Relaxed structures from a DFT study of a Si vacancy near the interface of SiO2 on Si(111)

They can include metastable forms and reference structures, such as a clean host or a free molecule. Learned potentials proposed many of the starting structures, and made any amorphous part.

A periodic cell (H6O85Si181, charge -4), relaxed in r2SCAN:
272
Lattice="11.5491 0 0 0 13.3358 0 -0.2515 0.7446 30.4363" pbc="T T T"
Si 9.518 3.623 0.552
Si 7.59 0.202 0.656
Si 11.408 0.274 0.722
Si 1.932 3.445 0.731
Si 0.015 6.896 0.744
Si 9.554 10.243 0.696
Si 1.816 10.276 0.74
Si 5.581 10.326 0.73
Si 3.756 0.385 0.794
Si 5.638 3.597 0.821
Si 3.732 6.937 0.754
Si 7.599 6.855 0.864
Si 7.621 2.463 1.388
Si 11.433 2.506 1.434
Si 7.561 9.16 1.383
Si 1.825 12.521 1.449
Si 1.879 5.708 1.488
Si 9.592 5.8 1.483
Si 11.464 9.127 1.506
Si 3.719 9.152 1.54
Si 5.653 12.523 1.514
Si 9.511 12.46 1.489
Si 5.639 5.815 1.584
Si 3.789 2.495 1.757
Si 7.62 2.472 3.783
Si 11.444 2.493 3.818
Si 9.562 5.799 3.843
Si 7.582 9.152 3.782
Si 1.82 12.496 3.824
Si 9.516 12.473 3.843
Si 1.848 5.769 3.854
Si 5.659 5.818 3.919
Si 3.74 9.149 3.884
Si 11.445 9.134 3.857
Si 5.665 12.498 3.868
Si 3.761 2.485 4.049
Si 9.534 1.364 4.599
Si 7.622 4.692 4.594
Si 11.469 4.689 4.643
Si 1.823 8.003 4.612
Si 5.679 8.046 4.643
Si 9.509 8.032 4.601
Si 3.74 11.379 4.633
Si 7.595 11.357 4.609
Si 11.454 11.365 4.607
Si 1.8 1.358 4.656
Si 5.722 1.365 4.664
Si 3.759 4.714 4.725
Si 1.808 1.356 7.015
Si 5.704 1.36 7.011
Si 9.53 1.364 6.966
Si 7.617 4.7 6.96
Si 11.463 4.694 6.993
Si 1.82 8.016 6.968
Si 5.674 8.035 7.006
Si 9.516 8.027 6.975
Si 3.745 11.372 6.995
Si 7.602 11.353 6.972
Si 11.447 11.366 6.968
Si 3.756 4.708 7.054
Si 9.533 3.584 7.748
Si 1.815 10.239 7.744
Si 7.622 0.234 7.765
Si 11.435 0.239 7.784
Si 3.758 0.258 7.778
Si 1.828 3.583 7.79
Si 5.705 3.588 7.765
Si 3.738 6.929 7.797
Si 7.599 6.913 7.78
Si 11.45 6.918 7.765
Si 9.531 10.248 7.762
Si 5.676 10.258 7.772
Si 3.763 0.259 10.147
Si 1.828 3.585 10.142
Si 5.716 3.587 10.113
Si 9.538 3.592 10.099
Si 11.46 6.91 10.129
Si 1.81 10.234 10.101
Si 5.681 10.252 10.13
Si 9.539 10.252 10.131
Si 7.62 13.574 10.119
Si 11.434 13.58 10.145
Si 3.72 6.906 10.153
Si 7.601 6.911 10.153
Si 3.782 2.507 10.896
Si 7.636 2.459 10.899
Si 11.443 2.48 10.904
Si 5.65 5.801 10.914
Si 9.545 5.806 10.917
Si 3.737 9.139 10.887
Si 7.613 9.149 10.919
Si 11.446 9.123 10.944
Si 1.822 12.452 10.879
Si 5.694 12.472 10.923
Si 1.798 5.782 10.996
Si 9.515 12.465 10.957
Si 3.796 2.535 13.248
Si 11.437 2.518 13.25
Si 3.721 9.133 13.23
Si 1.814 12.449 13.229
Si 7.672 2.476 13.25
Si 5.629 5.785 13.27
Si 9.566 5.772 13.272
Si 11.429 9.113 13.325
Si 7.619 9.155 13.284
Si 5.699 12.481 13.288
Si 9.495 12.495 13.332
Si 1.724 5.736 13.395
Si 1.851 1.379 13.849
Si 5.662 8.037 13.947
Si 5.72 1.404 14.002
Si 7.597 4.716 13.964
Si 3.753 11.353 14.012
Si 1.827 7.991 14.081
Si 9.491 7.982 14.116
Si 11.416 11.358 14.059
Si 9.583 1.38 14.151
Si 3.704 4.726 14.2
Si 7.588 11.355 14.179
Si 11.344 4.615 14.349
Si 1.915 1.385 16.137
Si 5.767 1.452 16.34
Si 7.85 4.665 16.25
Si 5.656 8.082 16.265
Si 1.794 7.961 16.444
Si 3.725 11.372 16.359
Si 11.38 11.359 16.418
Si 9.787 1.681 16.514
Si 9.434 7.961 16.505
Si 3.693 4.713 16.64
Si 7.583 11.436 16.603
Si 10.918 4.361 17.036
Si 0.066 13.617 17.045
Si 3.821 13.637 16.996
Si 7.757 0.479 17.13
Si 5.846 3.708 17.067
Si 7.412 6.785 17.069
Si 1.758 10.246 17.07
Si 1.632 3.461 17.243
Si 11.38 6.819 17.192
Si 5.575 10.219 17.247
Si 3.823 7.049 17.302
Si 9.481 10.175 17.269
H 3.782 13.65 18.48
O 6.127 3.885 18.706
O 10.305 4.267 18.674
O 6.931 6.502 18.667
O 1.718 10.386 18.715
O 0.548 13.733 18.658
O 7.499 0.589 18.779
O 1.714 2.874 18.822
O 4.122 7.473 18.922
O 5.282 9.882 18.879
O 9.55 9.939 18.934
Si 6.685 5.152 19.543
Si 0.172 6.987 19.487
Si 1.254 1.527 19.568
H 1.245 6.017 19.838
Si 4.563 8.761 19.827
Si 9.75 4.924 20.048
Si 1.676 9.672 20.145
O 8.011 11.694 20.075
Si 8.065 13.303 20.128
O 8.13 4.817 20.203
O 10.311 6.46 20.188
O 0.635 8.427 20.154
Si 8.936 10.398 20.345
O 2.542 0.91 20.35
O 9.572 13.802 20.386
O 3.196 9.277 20.54
O 5.493 5.364 20.656
O 0.2 1.871 20.753
O 5.561 8.508 21.121
O 8.025 9.286 21.091
O 1.194 10.783 21.22
O 10.28 4.181 21.391
O 10.109 10.748 21.387
O 7.212 13.776 21.392
Si 10.663 0.925 21.467
O 4.785 1.38 21.584
Si 3.184 1.388 21.733
Si 6.72 9.19 22.037
Si -0.086 11.327 22.016
O 2.719 2.892 22.141
O -0.173 12.937 22.056
Si 5.299 5.51 22.24
Si 6.077 0.886 22.397
O 1.503 6.802 22.538
O 10.043 1.866 22.644
O 6.299 10.656 22.6
O 6.736 6.086 22.699
O 4.042 6.44 22.732
Si 10.479 3.436 22.785
H 0.67 7.145 22.865
O 2.704 13.73 22.932
O 5.183 4.107 23.046
O 0.451 3.509 23.277
O 6.685 2.029 23.354
O 5.631 13.022 23.36
Si 2.018 3.385 23.518
O 7.073 8.437 23.459
O 0.029 10.804 23.535
Si 2.647 6.33 23.579
Si 6.059 11.579 23.897
O 9.687 4.158 23.989
O 2.556 4.792 24.041
Si 7.034 6.926 24.029
Si 6.046 3.279 24.126
Si 2.291 0.709 24.469
O 2.345 2.306 24.682
O 8.428 6.393 24.684
O 0.77 13.603 24.73
O 7.255 4.08 24.815
O 4.832 11.073 24.814
O 2.313 10.902 24.949
O 7.359 11.717 24.869
H 9.877 13.069 24.861
Si 8.674 4.809 25.035
O 2.419 7.126 24.991
Si 0.738 10.569 24.95
O 5.796 6.631 25.062
O 5.054 2.819 25.319
O 0.627 9.003 25.279
O 3.318 13.262 25.444
Si 3.559 11.667 25.615
Si 11.108 13.04 25.646
O 0.011 11.52 26.038
Si 1.514 7.918 26.079
Si 7.556 11.976 26.461
O 9.166 4.65 26.567
Si 5.733 6.234 26.642
O 7.537 13.55 26.819
Si 5.059 3.205 26.895
O 8.961 11.307 26.907
O 5.76 4.663 27.003
O 0.381 7.129 26.956
O 10.917 13.93 26.967
O 7.065 6.934 27.179
O 2.518 8.588 27.159
O 3.77 11.405 27.197
O 4.377 6.775 27.298
O 6.373 11.276 27.28
O 3.592 3.256 27.54
O 5.877 2.078 27.699
O 8.428 2.457 27.752
O 10.913 3.117 27.803
O 10.643 9.366 27.779
Si 7.291 1.351 27.95
O 1.536 1.73 27.931
Si 9.414 3.717 27.876
Si 3.786 8.077 28.035
O 4.94 9.202 28.006
Si 5.038 10.814 28.027
Si -0.063 1.624 28.067
O 9.495 7.039 28.078
Si 10.934 7.781 28.076
Si 9.312 10.252 28.086
O 8.07 9.207 28.154
Si 7.989 7.599 28.29
Si 2.667 2.605 28.694
O 9.203 4.445 29.306
O 7.325 0.739 29.434
O 11.039 1.052 29.5
O 0.026 7.617 29.534
O 3.368 7.714 29.531
O 9.431 11.057 29.47
O 5.066 11.323 29.538
O 3.501 1.56 29.612
O 1.972 3.802 29.556
O 7.29 7.248 29.678
H 1.573 10.977 29.68
H 5.21 4.364 29.773

A periodic cell (H6O85Si181, charge -3, net moment 1 μB), relaxed in r2SCAN:
272
Lattice="11.5491 0 0 0 13.3358 0 -0.2515 0.7446 30.4363" pbc="T T T"
Si 9.528 3.626 0.549
Si 7.599 0.204 0.652
Si 11.42 0.281 0.716
Si 1.941 3.449 0.725
Si 0.02 6.898 0.728
Si 3.736 6.941 0.743
Si 1.83 10.28 0.731
Si 5.593 10.327 0.718
Si 9.569 10.252 0.683
Si 3.765 0.389 0.783
Si 5.65 3.6 0.814
Si 7.608 6.854 0.853
Si 7.63 2.467 1.387
Si 11.442 2.512 1.435
Si 7.575 9.163 1.368
Si 1.834 12.524 1.446
Si 1.883 5.714 1.482
Si 9.6 5.803 1.482
Si 11.475 9.131 1.496
Si 3.73 9.156 1.536
Si 5.66 12.525 1.508
Si 9.522 12.467 1.485
Si 5.644 5.82 1.575
Si 3.799 2.499 1.75
Si 7.625 2.476 3.783
Si 11.451 2.499 3.818
Si 1.851 5.775 3.85
Si 9.567 5.802 3.841
Si 11.454 9.139 3.849
Si 7.594 9.156 3.769
Si 1.827 12.5 3.821
Si 9.525 12.479 3.84
Si 5.663 5.822 3.912
Si 3.749 9.152 3.88
Si 5.671 12.501 3.864
Si 3.767 2.49 4.042
Si 9.538 1.371 4.604
Si 7.623 4.697 4.596
Si 11.473 4.696 4.648
Si 1.829 8.01 4.616
Si 9.516 8.036 4.599
Si 5.689 8.053 4.638
Si 3.744 11.384 4.635
Si 7.601 11.36 4.605
Si 11.458 11.371 4.61
Si 1.804 1.364 4.659
Si 5.724 1.369 4.666
Si 3.759 4.72 4.724
Si 1.81 1.364 7.019
Si 5.704 1.364 7.012
Si 9.532 1.371 6.971
Si 7.618 4.705 6.962
Si 11.464 4.702 6.999
Si 1.829 8.023 6.973
Si 5.686 8.04 7
Si 9.524 8.031 6.974
Si 3.749 11.378 6.997
Si 7.606 11.356 6.968
Si 11.452 11.374 6.972
Si 3.754 4.714 7.053
Si 7.621 0.237 7.763
Si 11.436 0.249 7.794
Si 3.757 0.264 7.785
Si 1.826 3.589 7.802
Si 5.7 3.596 7.765
Si 9.532 3.592 7.757
Si 3.752 6.938 7.795
Si 7.605 6.919 7.785
Si 11.456 6.927 7.774
Si 1.818 10.247 7.753
Si 5.679 10.263 7.773
Si 9.534 10.252 7.762
Si 5.703 3.595 10.111
Si 9.533 3.601 10.108
Si -0.08 6.92 10.139
Si 3.74 6.918 10.148
Si 1.811 10.244 10.11
Si 5.683 10.261 10.132
Si 9.537 10.254 10.129
Si 7.614 13.577 10.113
Si 3.755 0.269 10.155
Si 11.428 0.26 10.157
Si 1.819 3.597 10.155
Si 7.611 6.914 10.159
Si 3.77 2.517 10.906
Si 7.621 2.463 10.882
Si 11.431 2.497 10.934
Si 5.662 5.804 10.925
Si 9.553 5.814 10.931
Si 3.742 9.147 10.887
Si 7.612 9.153 10.92
Si 1.813 12.464 10.89
Si 5.688 12.48 10.923
Si 9.508 12.466 10.949
Si 1.821 5.803 10.991
Si 11.446 9.135 10.95
Si 7.638 2.47 13.225
Si 3.726 9.139 13.231
Si 1.799 12.466 13.241
Si 3.776 2.547 13.258
Si 11.416 2.556 13.287
Si 5.649 5.78 13.286
Si 9.593 5.775 13.288
Si 11.431 9.129 13.332
Si 7.617 9.155 13.284
Si 5.683 12.486 13.288
Si 9.479 12.49 13.318
Si 1.745 5.752 13.377
Si 1.825 1.398 13.86
Si 5.69 1.406 14.01
Si 7.628 4.697 13.967
Si 5.664 8.033 13.951
Si 3.739 11.36 14.007
Si 9.538 1.379 14.115
Si 1.833 8.006 14.076
Si 9.496 7.987 14.113
Si 11.4 11.375 14.069
Si 3.714 4.741 14.213
Si 7.571 11.353 14.173
Si 11.396 4.671 14.379
Si 1.845 1.427 16.148
Si 7.887 4.519 16.252
Si 5.698 8.011 16.269
Si 5.676 1.436 16.351
Si 1.848 8.043 16.439
Si 3.724 11.372 16.35
Si 11.337 11.418 16.431
Si 9.527 1.586 16.469
Si 9.458 7.966 16.497
Si 7.534 11.376 16.595
Si 3.716 4.732 16.665
Si 3.738 13.633 17.005
Si 5.847 3.682 17.093
Si 11.08 4.623 17.124
Si 7.492 6.699 17.07
Si 1.748 10.319 17.076
Si -0.034 13.711 17.056
Si 7.606 13.707 17.133
Si -0.091 6.979 17.24
Si 5.564 10.163 17.236
Si 1.674 3.51 17.274
Si 3.841 7.06 17.328
Si 9.462 10.177 17.276
H 3.718 13.638 18.488
O 0.471 0.473 18.654
O 6.179 3.859 18.723
O 10.389 4.385 18.715
O 6.967 6.468 18.656
O 1.719 10.439 18.72
O 7.414 0.53 18.783
O 1.715 2.907 18.845
O 4.122 7.488 18.945
O 5.289 9.881 18.874
O 9.533 9.917 18.933
Si 0.184 7.093 19.548
Si 1.214 1.569 19.582
Si 6.723 5.134 19.561
Si 4.565 8.783 19.843
H 1.251 6.111 19.88
Si 9.795 5.006 20.091
O 8.028 11.682 20.084
Si 8.031 13.291 20.131
O 8.176 4.833 20.223
O 10.312 6.56 20.217
O 0.639 8.526 20.223
Si 1.692 9.76 20.168
O 9.522 0.517 20.36
O 2.485 0.909 20.354
Si 8.95 10.387 20.355
O 3.208 9.335 20.545
O 5.519 5.358 20.654
O 0.154 1.916 20.757
O 5.568 8.525 21.127
O 8.042 9.285 21.119
O 1.226 10.899 21.222
O 10.347 4.282 21.433
O 10.147 10.745 21.364
O 7.183 13.741 21.404
Si 10.602 0.974 21.458
O 4.758 1.355 21.562
Si 3.158 1.379 21.729
Si -0.085 11.38 22.016
O 2.711 2.888 22.137
Si 6.725 9.203 22.051
O 11.303 12.986 22.065
Si 5.301 5.517 22.237
Si 6.045 0.876 22.396
O 1.486 6.808 22.538
O 9.972 1.932 22.615
O 6.304 10.674 22.597
O 6.731 6.106 22.7
O 4.032 6.441 22.709
Si 10.486 3.474 22.802
H 0.68 7.202 22.878
O 2.685 13.723 22.931
O 5.181 4.118 23.046
O 6.658 2.027 23.336
O 0.45 3.448 23.316
O 5.597 13.025 23.375
Si 2.024 3.376 23.524
O 7.057 8.454 23.479
O 0.038 10.839 23.527
Si 2.641 6.334 23.566
Si 6.052 11.586 23.901
O 9.714 4.208 24.01
O 2.544 4.797 24.027
Si 7.02 6.939 24.037
Si 6.047 3.284 24.119
Si 2.3 0.711 24.474
O 2.387 2.306 24.686
O 8.409 6.41 24.702
O 0.776 13.623 24.746
O 7.269 4.074 24.795
O 4.836 11.059 24.822
Si 0.738 10.58 24.943
O 2.315 10.902 24.949
O 7.356 11.732 24.865
H 9.88 13.084 24.863
Si 8.671 4.827 25.042
O 2.422 7.134 24.979
O 5.777 6.628 25.06
O 5.067 2.832 25.325
O 0.623 9.011 25.262
O 3.328 13.257 25.442
Si 3.563 11.662 25.614
Si 11.111 13.05 25.648
O 0.011 11.527 26.035
Si 1.513 7.926 26.062
Si 7.556 11.98 26.457
O 9.148 4.659 26.578
Si 5.727 6.244 26.643
O 7.537 13.551 26.824
Si 5.076 3.219 26.898
O 0.38 7.135 26.941
O 8.961 11.308 26.901
O 5.782 4.676 27.01
O 10.916 13.933 26.976
O 2.514 8.593 27.149
O 7.047 6.976 27.171
O 3.77 11.404 27.199
O 4.366 6.77 27.303
O 6.377 11.27 27.275
O 3.607 3.274 27.544
O 5.888 2.091 27.707
O 8.443 2.452 27.769
O 10.92 3.129 27.797
O 10.647 9.372 27.774
O 1.544 1.742 27.92
Si 9.418 3.721 27.876
Si 7.298 1.354 27.951
Si 3.777 8.08 28.026
O 4.937 9.2 28.011
Si 5.04 10.812 28.02
Si -0.055 1.635 28.059
O 9.491 7.046 28.058
Si 10.932 7.784 28.059
Si 9.321 10.262 28.084
O 8.078 9.221 28.188
Si 7.989 7.61 28.284
Si 2.675 2.614 28.684
O 9.215 4.449 29.31
O 7.328 0.736 29.436
O 11.057 1.069 29.5
O 0.021 7.611 29.521
O 3.356 7.721 29.526
O 9.457 11.078 29.462
O 5.076 11.325 29.533
O 3.506 1.565 29.606
O 1.978 3.805 29.555
O 7.301 7.233 29.674
H 1.592 10.981 29.672
H 5.227 4.363 29.767

A periodic cell (H6O85Si181, charge -3, net moment 1 μB), relaxed in r2SCAN:
272
Lattice="11.5491 0 0 0 13.3358 0 -0.2515 0.7446 30.4363" pbc="T T T"
Si 9.522 3.614 0.544
Si 7.594 0.194 0.648
Si 11.413 0.266 0.714
Si 1.937 3.436 0.726
Si 0.017 6.887 0.735
Si 3.735 6.927 0.746
Si 9.56 10.238 0.687
Si 1.824 10.266 0.734
Si 5.585 10.318 0.719
Si 3.761 0.377 0.786
Si 5.645 3.589 0.816
Si 7.603 6.844 0.857
Si 7.625 2.456 1.387
Si 11.436 2.498 1.431
Si 7.565 9.152 1.374
Si 1.829 12.512 1.446
Si 1.88 5.7 1.486
Si 9.595 5.791 1.482
Si 3.725 9.143 1.537
Si 11.468 9.12 1.5
Si 5.656 12.515 1.51
Si 9.515 12.454 1.486
Si 5.641 5.807 1.581
Si 3.794 2.488 1.753
Si 7.62 2.466 3.783
Si 11.444 2.487 3.816
Si 9.561 5.792 3.842
Si 7.583 9.145 3.777
Si 1.82 12.49 3.822
Si 9.516 12.468 3.841
Si 1.846 5.763 3.853
Si 5.657 5.811 3.916
Si 3.741 9.142 3.881
Si 11.445 9.129 3.852
Si 5.665 12.492 3.866
Si 3.762 2.48 4.045
Si 9.531 1.359 4.605
Si 7.617 4.687 4.599
Si 11.466 4.684 4.648
Si 1.819 8 4.616
Si 5.678 8.041 4.648
Si 9.507 8.027 4.604
Si 3.737 11.374 4.636
Si 7.592 11.351 4.612
Si 11.451 11.361 4.611
Si 1.798 1.354 4.66
Si 5.719 1.36 4.67
Si 3.754 4.709 4.73
Si 1.802 1.355 7.02
Si 5.699 1.357 7.017
Si 9.524 1.362 6.972
Si 7.61 4.698 6.965
Si 11.456 4.692 6.999
Si 1.814 8.015 6.971
Si 5.669 8.034 7.01
Si 9.51 8.025 6.979
Si 3.739 11.37 6.999
Si 7.597 11.351 6.977
Si 11.441 11.364 6.972
Si 3.749 4.705 7.059
Si 7.614 0.232 7.775
Si 11.427 0.238 7.794
Si 3.751 0.257 7.788
Si 1.819 3.582 7.801
Si 5.696 3.587 7.775
Si 9.524 3.584 7.758
Si 3.729 6.929 7.804
Si 7.592 6.913 7.791
Si 11.442 6.917 7.774
Si 1.807 10.239 7.753
Si 9.523 10.247 7.772
Si 5.668 10.258 7.781
Si 5.703 3.59 10.123
Si 9.524 3.594 10.109
Si 11.447 6.913 10.138
Si 1.797 10.236 10.111
Si 5.668 10.254 10.14
Si 9.525 10.255 10.142
Si 7.608 13.575 10.129
Si 3.751 0.261 10.158
Si 1.815 3.588 10.152
Si 3.706 6.908 10.16
Si 7.589 6.913 10.164
Si 11.422 13.583 10.155
Si 3.768 2.51 10.908
Si 7.622 2.461 10.91
Si 11.428 2.483 10.915
Si 5.635 5.805 10.924
Si 9.531 5.808 10.93
Si 3.723 9.141 10.897
Si 7.599 9.152 10.931
Si 1.808 12.455 10.892
Si 5.681 12.474 10.935
Si 1.785 5.786 11.006
Si 11.431 9.126 10.955
Si 9.502 12.469 10.971
Si 3.706 9.137 13.241
Si 1.8 12.453 13.24
Si 3.78 2.538 13.259
Si 7.656 2.479 13.261
Si 11.422 2.522 13.26
Si 5.612 5.79 13.277
Si 9.552 5.773 13.285
Si 11.414 9.117 13.336
Si 7.604 9.159 13.296
Si 5.684 12.485 13.301
Si 9.481 12.501 13.346
Si 1.71 5.741 13.406
Si 1.835 1.383 13.858
Si 5.704 1.407 14.013
Si 7.578 4.72 13.968
Si 5.647 8.041 13.956
Si 3.738 11.357 14.022
Si 1.812 7.995 14.09
Si 9.477 7.984 14.125
Si 11.401 11.363 14.07
Si 9.567 1.387 14.162
Si 3.688 4.73 14.21
Si 7.574 11.359 14.193
Si 11.332 4.618 14.362
Si 1.901 1.386 16.144
Si 7.823 4.66 16.252
Si 5.643 8.084 16.273
Si 5.75 1.453 16.35
Si 3.71 11.372 16.369
Si 11.364 11.364 16.428
Si 9.774 1.693 16.525
Si 1.777 7.963 16.452
Si 9.418 7.96 16.512
Si 3.677 4.717 16.65
Si 7.57 11.442 16.616
Si 3.805 13.636 17.003
Si 7.743 0.488 17.143
Si 5.824 3.709 17.073
Si 10.922 4.361 17.053
Si 7.396 6.782 17.073
Si 1.742 10.249 17.079
Si 0.052 13.622 17.056
Si 11.365 6.82 17.201
Si 1.628 3.459 17.254
Si 3.808 7.053 17.31
Si 5.563 10.222 17.256
Si 9.468 10.174 17.277
H 3.764 13.653 18.486
O 6.114 3.885 18.708
O 10.294 4.268 18.676
O 6.918 6.5 18.668
O 1.704 10.387 18.721
O 0.54 13.735 18.663
O 7.487 0.596 18.789
O 1.709 2.872 18.829
O 4.109 7.475 18.925
O 5.27 9.883 18.883
O 9.545 9.93 18.937
Si 6.673 5.151 19.547
Si 0.161 6.988 19.498
Si 1.249 1.525 19.578
H 1.234 6.015 19.838
Si 4.552 8.762 19.834
Si 9.739 4.924 20.054
O 8.011 11.692 20.058
Si 8.059 13.3 20.133
O 8.12 4.815 20.203
O 10.299 6.46 20.192
O 0.626 8.427 20.158
Si 1.666 9.673 20.153
Si 8.929 10.395 20.346
O 2.536 0.905 20.354
O 9.564 13.806 20.387
O 3.186 9.278 20.545
O 5.483 5.364 20.657
O 0.193 1.87 20.759
O 5.553 8.506 21.122
O 8.014 9.287 21.09
O 1.184 10.784 21.227
O 10.272 4.179 21.393
O 10.1 10.748 21.389
O 7.207 13.753 21.403
Si 10.654 0.925 21.473
O 4.784 1.369 21.582
Si 3.183 1.382 21.737
Si 6.712 9.189 22.038
Si -0.097 11.327 22.022
O 2.72 2.886 22.144
O 11.365 12.937 22.061
Si 5.293 5.509 22.243
Si 6.072 0.878 22.402
O 1.496 6.795 22.538
O 10.035 1.867 22.649
O 6.288 10.656 22.598
O 6.733 6.085 22.697
O 4.037 6.439 22.733
Si 10.478 3.435 22.788
H 0.662 7.134 22.868
O 2.702 13.724 22.935
O 5.181 4.106 23.047
O 0.451 3.506 23.273
O 6.683 2.026 23.35
O 5.623 13.021 23.373
Si 2.017 3.381 23.519
O 7.066 8.437 23.46
O 0.018 10.802 23.541
Si 2.642 6.324 23.578
Si 6.05 11.574 23.899
O 9.691 4.163 23.992
O 2.555 4.788 24.044
Si 7.031 6.925 24.026
Si 6.046 3.276 24.123
Si 2.287 0.705 24.471
O 2.342 2.301 24.684
O 8.422 6.393 24.687
O 0.765 13.6 24.73
O 7.256 4.074 24.814
O 4.827 11.066 24.82
O 7.354 11.706 24.868
H 9.87 13.063 24.863
Si 8.672 4.809 25.033
O 2.416 7.124 24.99
Si 0.731 10.564 24.953
O 2.307 10.894 24.951
O 5.792 6.625 25.06
O 5.057 2.814 25.32
O 0.618 8.999 25.285
O 3.31 13.256 25.449
Si 3.552 11.661 25.615
Si 11.104 13.035 25.643
O 0.007 11.517 26.042
Si 1.51 7.912 26.075
Si 7.553 11.965 26.457
O 9.163 4.645 26.568
Si 5.732 6.229 26.638
O 7.536 13.537 26.821
Si 5.066 3.202 26.892
O 8.957 11.294 26.906
O 5.766 4.66 27.006
O 0.379 7.118 26.954
O 10.913 13.927 26.966
O 7.059 6.94 27.177
O 2.511 8.58 27.162
O 3.765 11.397 27.198
O 4.375 6.767 27.298
O 6.373 11.263 27.281
O 3.599 3.253 27.541
O 5.883 2.076 27.702
O 8.437 2.445 27.758
O 10.918 3.115 27.807
O 10.644 9.357 27.783
Si 7.294 1.343 27.945
O 1.539 1.722 27.93
Si 9.416 3.71 27.871
Si 3.781 8.068 28.03
O 4.934 9.195 28.02
Si 5.034 10.806 28.021
Si -0.061 1.619 28.06
O 9.493 7.03 28.078
Si 10.932 7.77 28.07
Si 9.314 10.245 28.085
O 8.072 9.201 28.18
Si 7.988 7.591 28.289
Si 2.671 2.598 28.687
O 9.205 4.436 29.306
O 7.327 0.73 29.433
O 11.045 1.046 29.498
O 0.026 7.603 29.531
O 3.365 7.699 29.529
O 9.442 11.058 29.467
O 5.067 11.321 29.535
O 3.506 1.553 29.61
O 1.978 3.792 29.557
O 7.292 7.226 29.679
H 1.586 10.966 29.675
H 5.221 4.354 29.769
